Relaxed crystal structures

TiRhSb (F-43m), relaxed in r2SCAN:
{"group": "F-43m", "cell": {"a": 6.105}, "sites": [["Ti", "4a", 0, 0, 0], ["Rh", "4c", 0.25, 0.25, 0.25], ["Sb", "4b", 0.5, 0.5, 0.5]]}

MoTcSb (F-43m), relaxed in r2SCAN:
{"group": "F-43m", "cell": {"a": 6.119}, "sites": [["Mo", "4a", 0, 0, 0], ["Tc", "4c", 0.25, 0.25, 0.25], ["Sb", "4b", 0.5, 0.5, 0.5]]}

WTcSb (F-43m), relaxed in r2SCAN:
{"group": "F-43m", "cell": {"a": 6.122}, "sites": [["W", "4a", 0, 0, 0], ["Tc", "4c", 0.25, 0.25, 0.25], ["Sb", "4b", 0.5, 0.5, 0.5]]}

ThRhSb (F-43m), relaxed in r2SCAN:
{"group": "F-43m", "cell": {"a": 6.704}, "sites": [["Th", "4a", 0, 0, 0], ["Rh", "4c", 0.25, 0.25, 0.25], ["Sb", "4b", 0.5, 0.5, 0.5]]}

ThIrSb (Pnma), relaxed in r2SCAN:
{"group": "Pnma", "cell": {"a": 7.397, "b": 4.558, "c": 8.135}, "sites": [["Th", "4c", 0.0107, 0.25, 0.6893], ["Ir", "4c", 0.273, 0.25, 0.414], ["Sb", "4c", 0.1745, 0.25, 0.0879]]}

ThIrSb (P-62m), relaxed in r2SCAN:
{"group": "P-62m", "cell": {"a": 7.46, "c": 4.339}, "sites": [["Th", "3g", 0.6058, 0, 0.5], ["Sb", "3f", 0.2722, 0, 0], ["Ir", "2c", "1/3", "2/3", 0], ["Ir", "1b", 0, 0, 0.5]]}
